Relaxed structures from a DFT study of HNEt2 adsorbed on bare anatase TiO2(101)

They can include metastable forms and reference structures, such as a clean host or a free molecule. Learned potentials proposed many of the starting structures, and made any amorphous part.

A slab (C4H11NO96Ti48), relaxed in r2SCAN+rVV10 with the first 36 atoms held:
160
Lattice="11.3252 0 0 0 10.2475 0 0 0 34" pbc="T T F"
O 3.773 1.525 5
O 7.548 1.525 5
O 11.323 1.525 5
O 1.885 6.649 5
O 5.661 6.649 5
O 9.436 6.649 5
O 1.886 3.627 5.66
O 5.661 3.627 5.66
O 9.436 3.627 5.66
O 3.773 8.751 5.66
O 7.548 8.751 5.66
O 11.323 8.751 5.66
Ti 3.774 3.12 5.878
Ti 7.549 3.12 5.878
Ti 11.324 3.12 5.878
Ti 1.886 8.243 5.878
Ti 5.661 8.243 5.878
Ti 9.436 8.243 5.878
Ti 3.773 0.345 6.408
Ti 7.548 0.345 6.408
Ti 11.323 0.345 6.408
O 3.773 5.083 6.402
O 7.548 5.083 6.402
O 11.323 5.083 6.402
Ti 1.885 5.469 6.408
Ti 5.66 5.469 6.408
Ti 9.435 5.469 6.408
O 1.886 10.207 6.402
O 5.661 10.207 6.402
O 9.436 10.207 6.402
O 3.773 2.171 7.378
O 7.549 2.171 7.378
O 11.324 2.171 7.378
O 1.886 7.295 7.378
O 5.661 7.295 7.378
O 9.436 7.295 7.378
O 1.886 5.043 8.449
O 5.661 5.042 8.448
O 9.435 5.043 8.45
O 3.772 10.162 8.451
O 7.55 10.162 8.452
O 11.323 10.159 8.461
Ti 3.773 1.67 9.321
Ti 7.549 1.669 9.322
Ti 11.323 1.652 9.319
Ti 1.885 6.797 9.319
Ti 5.661 6.796 9.32
Ti 9.438 6.796 9.32
O 1.885 2.066 9.371
O 5.661 2.068 9.368
O 9.437 2.066 9.371
O 3.773 7.195 9.37
O 7.549 7.195 9.371
O 11.324 7.194 9.373
O 3.773 3.565 9.936
O 7.549 3.565 9.937
O 11.323 3.565 9.934
O 5.661 8.689 9.948
Ti 1.881 3.946 9.983
Ti 5.661 3.95 9.984
Ti 9.441 3.948 9.986
O 1.886 8.688 9.952
O 9.436 8.687 9.952
Ti 3.773 9.076 9.992
Ti 7.549 9.076 9.993
Ti 11.323 9.068 10.025
O 3.776 0.609 10.844
O 7.547 0.609 10.845
O 1.881 5.735 10.844
O 5.661 5.732 10.841
O 9.442 5.734 10.844
O 11.322 0.606 10.851
O 1.884 3.531 11.946
O 5.661 3.529 11.953
O 9.437 3.531 11.951
O 11.324 8.642 11.994
O 3.769 8.653 11.963
O 7.555 8.653 11.964
Ti 3.774 0.189 12.816
Ti 7.548 0.189 12.816
Ti 11.321 0.158 12.818
Ti 1.883 5.323 12.796
Ti 5.662 5.315 12.805
Ti 9.439 5.319 12.803
O 1.884 0.57 12.855
O 5.661 0.571 12.861
O 9.436 0.569 12.861
O -0.001 5.701 12.879
O 3.772 5.704 12.856
O 7.55 5.702 12.857
O 3.774 2.069 13.424
O 7.548 2.068 13.428
O 11.323 2.07 13.425
O 5.662 7.196 13.424
Ti 1.877 2.459 13.458
Ti 5.661 2.471 13.474
Ti 9.443 2.464 13.467
O 1.886 7.187 13.465
O 9.436 7.187 13.46
Ti 3.775 7.595 13.485
Ti 7.549 7.594 13.485
Ti 11.323 7.577 13.582
O 1.889 4.218 14.332
O 5.661 4.224 14.343
O 9.432 4.22 14.339
O 3.768 9.355 14.358
O 7.548 9.351 14.359
O 11.324 9.362 14.376
O 1.889 1.973 15.409
O 5.66 1.973 15.428
O 9.436 1.976 15.417
O 3.813 7.113 15.426
O 7.527 7.104 15.43
O 11.315 7.117 15.504
Ti 1.883 3.831 16.323
Ti 5.664 3.796 16.385
Ti 9.442 3.82 16.353
O 3.782 4.19 16.372
O 7.546 4.196 16.369
O 11.32 4.221 16.369
Ti 3.763 8.937 16.401
Ti 7.55 8.936 16.398
Ti 11.322 8.906 16.409
O 1.885 9.329 16.408
O 5.656 9.322 16.408
O 9.433 9.323 16.41
Ti 5.658 1.027 16.928
Ti 9.444 1.039 16.921
Ti 1.873 1.05 16.92
Ti 7.535 6.15 16.921
Ti 3.789 6.15 16.911
O 1.913 5.658 17.085
Ti 11.314 6.131 17.116
O 3.766 0.535 17.161
O 7.548 0.531 17.156
O 11.322 0.546 17.154
O 5.663 5.635 17.174
O 9.413 5.647 17.156
O 5.662 2.63 17.805
O 1.851 2.667 17.777
O 9.452 2.65 17.788
O 3.754 7.743 17.807
O 7.548 7.75 17.806
O 11.323 7.804 17.865
H 0.508 4.317 18.971
N 0.202 5.262 19.209
H 2.838 4.443 19.422
H 1.729 6.727 19.375
H 9.308 6.927 19.432
H 9.643 4.424 19.514
C 10.309 5.103 20.048
C 1.326 5.903 19.963
C 2.417 4.909 20.316
C 9.612 6.416 20.344
H 2.033 4.102 20.946
H 3.222 5.408 20.858
H 8.721 6.224 20.943
H 0.91 6.342 20.871
H 10.246 7.1 20.91
H 10.594 4.606 20.985

A slab (C4H11NO96Ti48), relaxed in r2SCAN+rVV10 with the first 36 atoms held:
160
Lattice="11.3252 0 0 0 10.2475 0 0 0 34" pbc="T T F"
O 3.773 1.525 5
O 7.548 1.525 5
O 11.323 1.525 5
O 1.885 6.649 5
O 5.661 6.649 5
O 9.436 6.649 5
O 1.886 3.627 5.66
O 5.661 3.627 5.66
O 9.436 3.627 5.66
O 3.773 8.751 5.66
O 7.548 8.751 5.66
O 11.323 8.751 5.66
Ti 3.774 3.12 5.878
Ti 7.549 3.12 5.878
Ti 11.324 3.12 5.878
Ti 1.886 8.243 5.878
Ti 5.661 8.243 5.878
Ti 9.436 8.243 5.878
Ti 3.773 0.345 6.408
Ti 7.548 0.345 6.408
Ti 11.323 0.345 6.408
O 3.773 5.083 6.402
O 7.548 5.083 6.402
O 11.323 5.083 6.402
Ti 1.885 5.469 6.408
Ti 5.66 5.469 6.408
Ti 9.435 5.469 6.408
O 1.886 10.207 6.402
O 5.661 10.207 6.402
O 9.436 10.207 6.402
O 3.773 2.171 7.378
O 7.549 2.171 7.378
O 11.324 2.171 7.378
O 1.886 7.295 7.378
O 5.661 7.295 7.378
O 9.436 7.295 7.378
O 3.773 10.166 8.45
O 7.548 10.165 8.448
O 1.885 5.035 8.461
O 5.659 5.038 8.451
O 9.437 5.039 8.451
O 11.323 10.166 8.45
Ti -0.001 1.672 9.319
Ti 3.771 1.672 9.32
Ti 7.548 1.672 9.32
Ti 1.886 6.775 9.319
Ti 5.66 6.793 9.322
Ti 9.436 6.793 9.322
O 1.885 2.07 9.374
O 5.66 2.071 9.37
O 9.436 2.071 9.37
O 0 7.19 9.371
O 3.772 7.189 9.371
O 7.548 7.192 9.368
O 7.548 3.565 9.948
O 1.886 8.688 9.935
O 5.66 8.688 9.937
O 9.436 8.688 9.937
O 3.772 3.563 9.951
O 11.323 3.564 9.951
Ti 1.885 3.944 10.024
Ti 5.66 3.952 9.991
Ti 9.436 3.953 9.991
Ti 0.003 9.07 9.985
Ti 3.768 9.071 9.985
Ti 7.548 9.073 9.983
O 0.003 0.611 10.845
O 3.767 0.611 10.844
O 7.548 0.608 10.84
O 5.663 5.732 10.844
O 9.434 5.733 10.844
O 1.886 5.728 10.851
O -0.001 8.653 11.95
O 3.771 8.654 11.949
O 1.885 3.517 11.994
O 5.654 3.528 11.963
O 9.441 3.53 11.962
O 7.548 8.652 11.952
Ti 0.001 0.197 12.799
Ti 3.769 0.196 12.801
Ti 7.547 0.19 12.804
Ti 1.886 5.28 12.818
Ti 5.661 5.311 12.815
Ti 9.436 5.312 12.816
O 1.885 0.576 12.88
O 5.659 0.578 12.856
O 9.437 0.578 12.857
O 0 5.692 12.858
O 3.772 5.691 12.859
O 7.548 5.693 12.861
O 7.547 2.071 13.421
O 1.885 7.192 13.424
O 5.661 7.191 13.425
O 9.436 7.192 13.426
O 3.772 2.062 13.462
O 11.322 2.062 13.463
Ti 5.66 2.469 13.484
Ti 9.435 2.47 13.482
Ti 0.006 7.584 13.464
Ti 3.766 7.585 13.462
Ti 7.548 7.593 13.473
Ti 1.885 2.452 13.583
O 3.775 9.342 14.337
O 7.546 9.346 14.341
O 11.322 9.341 14.337
O 1.885 4.236 14.376
O 5.661 4.226 14.357
O 9.441 4.229 14.357
O 5.686 1.98 15.428
O 9.4 1.987 15.423
O 3.77 7.097 15.411
O 7.549 7.094 15.426
O 11.322 7.096 15.417
O 1.886 1.99 15.508
Ti 3.767 8.941 16.344
Ti 0 8.951 16.337
Ti 1.886 3.779 16.41
Ti 5.659 3.81 16.396
Ti 9.446 3.81 16.4
O -0.001 4.203 16.411
O 3.775 4.196 16.407
O 7.553 4.196 16.406
Ti 7.543 8.917 16.383
O 1.889 9.341 16.377
O 5.663 9.318 16.366
O 9.426 9.312 16.366
Ti 5.674 1.026 16.919
Ti 9.418 1.023 16.906
Ti 7.551 6.148 16.926
Ti 0.011 6.171 16.927
Ti 3.765 6.16 16.915
O 3.796 0.525 17.143
O 11.295 0.529 17.102
Ti 1.896 1.005 17.119
O 7.546 0.509 17.171
O 1.888 5.667 17.156
O 5.66 5.652 17.153
O 9.441 5.656 17.162
O 5.659 2.624 17.804
O 9.45 2.615 17.804
O 0.026 7.788 17.788
O 3.765 7.77 17.779
O 7.543 7.751 17.802
O 1.893 2.679 17.869
H 1.311 9.487 19.039
N 1.726 0.152 19.239
H 3.611 9.524 19.338
H 11.194 1.083 19.402
H 3.847 1.83 19.542
C 0.736 0.917 20.039
C 2.987 10.136 19.985
H 1.163 1.901 20.231
C 3.709 1.159 20.39
H 4.694 0.902 20.784
H 2.763 9.529 20.868
H 11.273 9.468 21.132
H 3.179 1.704 21.172
C 0.311 0.232 21.328
H 10.823 0.795 21.787
H 1.121 0.171 22.055

A slab (C4H11NO96Ti48), relaxed in r2SCAN+rVV10 with the first 36 atoms held:
160
Lattice="11.3252 0 0 0 10.2475 0 0 0 34" pbc="T T F"
O 3.773 1.525 5
O 7.548 1.525 5
O 11.323 1.525 5
O 1.885 6.649 5
O 5.661 6.649 5
O 9.436 6.649 5
O 1.886 3.627 5.66
O 5.661 3.627 5.66
O 9.436 3.627 5.66
O 3.773 8.751 5.66
O 7.548 8.751 5.66
O 11.323 8.751 5.66
Ti 3.774 3.12 5.878
Ti 7.549 3.12 5.878
Ti 11.324 3.12 5.878
Ti 1.886 8.243 5.878
Ti 5.661 8.243 5.878
Ti 9.436 8.243 5.878
Ti 3.773 0.345 6.408
Ti 7.548 0.345 6.408
Ti 11.323 0.345 6.408
O 3.773 5.083 6.402
O 7.548 5.083 6.402
O 11.323 5.083 6.402
Ti 1.885 5.469 6.408
Ti 5.66 5.469 6.408
Ti 9.435 5.469 6.408
O 1.886 10.207 6.402
O 5.661 10.207 6.402
O 9.436 10.207 6.402
O 3.773 2.171 7.378
O 7.549 2.171 7.378
O 11.324 2.171 7.378
O 1.886 7.295 7.378
O 5.661 7.295 7.378
O 9.436 7.295 7.378
O 1.886 5.043 8.449
O 5.662 5.043 8.45
O 9.436 5.042 8.448
O 0 10.162 8.452
O 3.773 10.159 8.461
O 7.547 10.162 8.452
Ti -0.001 1.67 9.322
Ti 3.775 1.652 9.319
Ti 7.549 1.669 9.322
Ti 1.887 6.797 9.319
Ti 5.66 6.796 9.32
Ti 9.436 6.796 9.32
O 1.888 2.066 9.371
O 5.661 2.067 9.371
O 9.436 2.068 9.369
O -0.001 7.195 9.371
O 3.773 7.194 9.374
O 7.548 7.195 9.371
O 0 3.565 9.937
O 3.774 3.565 9.934
O 7.549 3.565 9.937
O 9.436 8.689 9.949
Ti 1.891 3.946 9.983
Ti 5.657 3.947 9.985
Ti 9.436 3.95 9.984
O 1.886 8.688 9.953
O 5.661 8.688 9.952
Ti -0.001 9.077 9.992
Ti 3.774 9.069 10.024
Ti 7.548 9.076 9.993
O 7.552 0.61 10.845
O 11.322 0.61 10.844
O 1.891 5.735 10.844
O 5.656 5.735 10.844
O 9.437 5.732 10.841
O 3.776 0.606 10.85
O 1.89 3.531 11.947
O 5.661 3.531 11.949
O 9.437 3.529 11.953
O 3.774 8.643 11.994
O 0.004 8.654 11.964
O 7.543 8.653 11.964
Ti 0 0.189 12.817
Ti 3.777 0.158 12.819
Ti 7.552 0.189 12.816
Ti 1.89 5.323 12.796
Ti 5.659 5.321 12.801
Ti 9.436 5.315 12.805
O 1.889 0.57 12.855
O 5.663 0.569 12.86
O 9.439 0.571 12.862
O 0.001 5.704 12.857
O 3.774 5.701 12.88
O 7.548 5.703 12.857
O 0 2.069 13.425
O 3.777 2.07 13.425
O 7.552 2.069 13.427
O 9.436 7.196 13.422
Ti 1.896 2.459 13.459
Ti 5.657 2.463 13.464
Ti 9.439 2.472 13.475
O 1.886 7.187 13.463
O 5.662 7.188 13.462
Ti 7.55 7.595 13.486
Ti 11.324 7.595 13.485
Ti 3.775 7.578 13.581
O 1.883 4.217 14.333
O 5.668 4.219 14.336
O 9.438 4.224 14.343
O 0.008 9.355 14.36
O 3.776 9.363 14.376
O 7.553 9.352 14.359
O 1.887 1.971 15.411
O 5.665 1.975 15.416
O 9.439 1.972 15.428
O 7.579 7.107 15.43
O 11.284 7.113 15.427
O 3.777 7.119 15.502
Ti 1.89 3.829 16.325
Ti 5.658 3.819 16.345
Ti 9.434 3.794 16.387
O 3.779 4.217 16.364
O 7.555 4.194 16.371
O 11.317 4.188 16.372
Ti 0.014 8.936 16.402
Ti 3.783 8.904 16.413
Ti 7.549 8.935 16.401
O 1.893 9.325 16.415
O 5.669 9.326 16.406
O 9.444 9.321 16.413
Ti 1.904 1.048 16.923
Ti 5.658 1.042 16.923
Ti 9.443 1.026 16.929
Ti 11.31 6.149 16.911
Ti 7.565 6.152 16.921
O 1.86 5.657 17.081
O 5.686 5.651 17.131
Ti 3.786 6.126 17.105
O 0.01 0.534 17.162
O 3.781 0.544 17.159
O 7.552 0.532 17.159
O 9.436 5.634 17.175
O 9.438 2.628 17.806
O 1.923 2.666 17.781
O 5.646 2.655 17.787
O 0.022 7.741 17.808
O 7.547 7.748 17.808
O 3.798 7.797 17.866
H 3.273 4.307 19.009
N 3.588 5.261 19.2
H 2.112 6.773 19.323
H 5.58 4.672 19.356
H 0.942 4.527 19.457
C 2.492 5.961 19.942
C 4.839 5.159 19.989
H 5.181 6.179 20.18
C 1.362 5.028 20.334
H 0.564 5.589 20.822
H 2.934 6.426 20.826
H 1.699 4.245 21.016
H 4.362 3.347 21.06
C 4.688 4.367 21.277
H 5.65 4.306 21.788
H 3.973 4.819 21.966

A slab (C4H11NO96Ti48), relaxed in r2SCAN+rVV10 with the first 36 atoms held:
160
Lattice="11.3252 0 0 0 10.2475 0 0 0 34" pbc="T T F"
O 3.773 1.525 5
O 7.548 1.525 5
O 11.323 1.525 5
O 1.885 6.649 5
O 5.661 6.649 5
O 9.436 6.649 5
O 1.886 3.627 5.66
O 5.661 3.627 5.66
O 9.436 3.627 5.66
O 3.773 8.751 5.66
O 7.548 8.751 5.66
O 11.323 8.751 5.66
Ti 3.774 3.12 5.878
Ti 7.549 3.12 5.878
Ti 11.324 3.12 5.878
Ti 1.886 8.243 5.878
Ti 5.661 8.243 5.878
Ti 9.436 8.243 5.878
Ti 3.773 0.345 6.408
Ti 7.548 0.345 6.408
Ti 11.323 0.345 6.408
O 3.773 5.083 6.402
O 7.548 5.083 6.402
O 11.323 5.083 6.402
Ti 1.885 5.469 6.408
Ti 5.66 5.469 6.408
Ti 9.435 5.469 6.408
O 1.886 10.207 6.402
O 5.661 10.207 6.402
O 9.436 10.207 6.402
O 3.773 2.171 7.378
O 7.549 2.171 7.378
O 11.324 2.171 7.378
O 1.886 7.295 7.378
O 5.661 7.295 7.378
O 9.436 7.295 7.378
O 7.549 10.165 8.45
O 1.885 5.038 8.453
O 5.66 5.039 8.451
O 9.436 5.039 8.452
O 3.773 10.165 8.45
O 11.323 10.165 8.452
Ti -0.001 1.669 9.321
Ti 3.773 1.67 9.321
Ti 7.549 1.67 9.32
Ti 1.886 6.789 9.322
Ti 5.661 6.793 9.321
Ti 9.436 6.791 9.321
O 1.886 2.07 9.371
O 5.661 2.07 9.37
O 9.436 2.07 9.371
O 3.773 7.192 9.371
O 7.549 7.192 9.37
O 11.324 7.192 9.371
O 3.773 3.564 9.946
O 7.549 3.565 9.945
O 11.324 3.564 9.946
O 1.885 8.688 9.941
O 5.661 8.688 9.94
O 9.436 8.688 9.941
Ti 1.886 3.949 9.998
Ti 9.436 3.95 9.994
Ti 5.661 3.951 9.991
Ti -0.001 9.073 9.99
Ti 3.772 9.074 9.988
Ti 7.549 9.073 9.988
O 0 0.609 10.846
O 3.772 0.609 10.843
O 7.549 0.609 10.843
O 1.885 5.73 10.846
O 5.662 5.732 10.843
O 9.436 5.73 10.845
O 1.884 3.523 11.97
O 5.661 3.527 11.96
O 9.438 3.523 11.965
O 3.773 8.652 11.955
O 7.55 8.651 11.955
O 11.323 8.652 11.958
Ti 0 0.189 12.81
Ti 3.772 0.189 12.809
Ti 7.549 0.189 12.808
Ti 1.886 5.302 12.816
Ti 5.661 5.31 12.813
Ti 9.436 5.306 12.814
O 1.885 0.574 12.865
O 5.661 0.575 12.859
O 9.437 0.574 12.861
O 3.773 5.694 12.858
O 7.549 5.694 12.859
O 11.324 5.693 12.862
O 3.773 2.066 13.439
O 7.549 2.066 13.439
O 1.885 7.19 13.429
O 5.661 7.191 13.43
O 9.437 7.189 13.434
O -0.001 2.063 13.452
Ti 1.886 2.465 13.508
Ti 5.66 2.468 13.484
Ti 9.436 2.465 13.495
Ti 0 7.588 13.479
Ti 3.772 7.589 13.476
Ti 7.549 7.59 13.477
O 0 9.343 14.349
O 3.772 9.344 14.345
O 7.55 9.344 14.344
O 1.886 4.224 14.359
O 5.662 4.225 14.352
O 9.438 4.222 14.355
O 5.656 1.978 15.428
O 9.429 1.971 15.444
O 0.003 7.096 15.428
O 3.768 7.093 15.42
O 7.548 7.095 15.426
O 1.897 1.974 15.456
Ti 1.886 3.799 16.405
Ti 5.664 3.804 16.395
Ti 9.438 3.806 16.395
O 0 4.199 16.396
O 3.775 4.192 16.395
O 7.55 4.196 16.391
Ti 0 8.939 16.374
Ti 3.775 8.927 16.38
Ti 7.547 8.928 16.379
O 1.888 9.319 16.39
O 5.661 9.316 16.372
O 9.434 9.32 16.381
Ti 5.659 1.026 16.924
Ti 3.774 6.148 16.921
Ti 0.001 6.156 16.931
Ti 7.55 6.154 16.929
Ti 1.892 1.022 16.976
Ti 9.427 1.026 16.952
O 7.539 0.523 17.138
O 11.321 0.521 17.134
O 3.783 0.517 17.155
O 5.663 5.646 17.152
O 1.888 5.652 17.161
O 9.437 5.651 17.155
O 1.881 2.642 17.823
O 5.667 2.625 17.803
O 9.435 2.64 17.809
O 3.79 7.751 17.789
O 7.551 7.758 17.798
O 11.321 7.763 17.804
H 9.304 9.825 19.055
H 1.919 0.176 19.161
H 11.083 1.353 19.502
H 0.037 9.02 19.724
H 8.648 1.03 19.867
H 2.293 8.016 19.887
C 9.332 0.188 19.971
C 1.697 10.06 20.206
C 10.744 0.645 20.274
H 3.629 9.088 20.285
N 0.308 9.746 20.38
C 2.584 8.869 20.502
H 1.952 0.665 20.843
H 8.953 9.777 20.756
H 10.761 1.194 21.222
H 2.486 8.591 21.552
